Relaxed surfaces of ScAs (P63/mmc)

Miller indices refer to the conventional cell with roughly a = 3.8 Å, c = 6.5 Å. A slab's termination, or an adsorbate's site, needn't be the most stable one. Unless it was free, the lattice is the bulk crystal's, which may come from another functional.

A (10-10) slab (10 As and 10 Sc atoms), relaxed in r2SCAN:
20
Lattice="3.8471 0 0 0 6.5905 0 0 0 30.4478" pbc="T T F"
As 0 4.943 7.594
Sc 1.924 3.402 8.638
Sc 1.924 6.484 8.638
As 0 1.648 9.558
As 1.924 4.943 10.869
Sc 0 0.003 11.899
Sc 0 3.292 11.899
As 1.924 1.648 12.991
As 0 4.943 14.12
Sc 1.924 0 15.224
Sc 1.924 3.295 15.224
As 0 1.648 16.327
As 1.924 4.943 17.457
Sc 0 3.298 18.549
Sc 0 6.587 18.549
As 1.924 1.648 19.579
As 0 4.943 20.889
Sc 1.924 0.107 21.81
Sc 1.924 3.188 21.81
As 0 1.648 22.854

A (10-11) slab (20 As and 20 Sc atoms), relaxed in r2SCAN:
40
Lattice="7.6312 0 0 -1.9394 7.4457 0 0 0 29.7667" pbc="T T F"
Sc 5.538 7.395 7.893
As 3.213 6.793 8.682
As 4.136 3.079 8.75
Sc 1.85 4.411 9.039
Sc 2.856 0.784 9.109
As 0.462 2.112 9.077
As -0.468 5.841 9.081
Sc 5.654 1.552 10.39
Sc 4.704 5.126 10.381
As 3.301 0.853 11.721
As 2.299 4.582 11.696
Sc 0.888 2.204 11.911
Sc -0.081 5.959 11.894
As 6.157 3.594 12.138
As 5.154 7.309 12.145
Sc 3.746 2.973 13.421
Sc 2.79 6.679 13.394
As 1.357 2.337 14.625
As 0.379 6.068 14.633
Sc 6.602 3.712 14.899
Sc 5.625 7.423 14.868
As 5.179 1.353 15.142
As 4.217 5.068 15.134
Sc 2.789 0.717 16.346
Sc 1.806 4.457 16.373
As 0.379 0.096 17.629
As -0.558 3.827 17.621
Sc 5.647 1.486 17.855
Sc 4.677 5.177 17.872
As 3.234 2.837 18.046
As 2.297 6.554 18.07
Sc 0.881 2.138 19.376
Sc -0.109 6.01 19.385
As 6.073 1.578 20.69
Sc 3.679 2.906 20.658
As 5.064 5.295 20.685
Sc 2.745 6.725 20.728
As 2.399 0.611 21.017
As 1.382 4.343 21.085
Sc -0.942 3.741 21.874

A (20-21) slab (28 As and 28 Sc atoms), relaxed in r2SCAN:
56
Lattice="7.6941 0 0 1.9235 13.5956 0 0 0 26.2053" pbc="T T F"
As 1.93 4.988 7.689
As 5.763 4.983 7.701
Sc 1.922 13.522 7.904
Sc 3.845 3.179 8.308
Sc 7.695 3.249 8.374
As 1.924 1.314 8.825
As 5.771 1.317 8.82
Sc 3.845 6.211 9.089
Sc 7.695 6.239 9.084
As 1.923 11.37 9.248
As 5.77 11.355 9.319
Sc 3.892 9.634 10.018
Sc 7.648 9.637 10.024
As 1.924 7.741 10.415
As 5.769 7.709 10.409
Sc 3.914 12.76 10.661
Sc 7.626 12.765 10.659
As 3.844 4.185 10.87
As 7.695 4.22 10.889
Sc 1.908 2.341 11.471
Sc 5.785 2.349 11.487
As 3.847 0.512 12.155
As 7.692 0.487 12.165
Sc 5.764 5.545 12.291
Sc 1.93 5.558 12.258
As 3.843 10.63 12.51
As 7.698 10.633 12.513
Sc 1.922 8.774 13.088
Sc 5.772 8.762 13.118
As 3.851 6.906 13.695
As 7.69 6.903 13.693
Sc 1.93 11.991 13.914
Sc 5.764 11.978 13.948
As 1.923 3.428 14.05
As 5.773 3.453 14.041
Sc 3.863 1.599 14.734
Sc 7.68 1.591 14.718
As 7.693 13.316 15.316
As 3.85 13.351 15.336
Sc 3.78 4.775 15.544
Sc 7.762 4.771 15.546
As 1.925 9.827 15.796
As 5.77 9.795 15.791
Sc 3.802 7.902 16.187
Sc 7.741 7.899 16.182
As 1.925 6.18 16.887
As 5.771 6.166 16.957
Sc 3.849 11.325 17.116
Sc 7.694 11.297 17.121
As 3.847 2.626 17.381
As 7.693 2.623 17.385
Sc 5.769 0.691 17.831
Sc 1.925 0.761 17.897
Sc 5.772 4.014 18.301
As 5.764 12.548 18.517
As 1.931 12.553 18.505

A (10-12) slab (14 As and 14 Sc atoms), relaxed in r2SCAN:
28
Lattice="3.8471 0 0 0 9.372 0 0 0 29.7382" pbc="T T F"
As 1.924 0.307 7.483
Sc 0 2.18 7.884
Sc 1.924 7.029 8.035
As 1.924 4.311 8.091
As 0 7.365 9.81
Sc 0 4.61 10.118
Sc 1.924 0.01 10.183
As 0 1.916 10.584
As 1.924 5 12.115
Sc 1.924 2.282 12.541
Sc 0 6.931 12.54
As 1.924 8.901 12.909
As 0 2.639 14.48
Sc 1.924 4.583 14.869
Sc 0 9.269 14.869
As 0 6.527 15.259
As 1.924 0.266 16.829
Sc 0 2.235 17.198
Sc 1.924 6.884 17.197
As 1.924 4.166 17.623
As 0 7.25 19.154
Sc 0 4.557 19.62
Sc 1.924 9.156 19.555
As 0 1.801 19.928
As 1.924 4.856 21.648
Sc 1.924 2.137 21.703
Sc 0 6.986 21.854
As 1.924 8.859 22.256
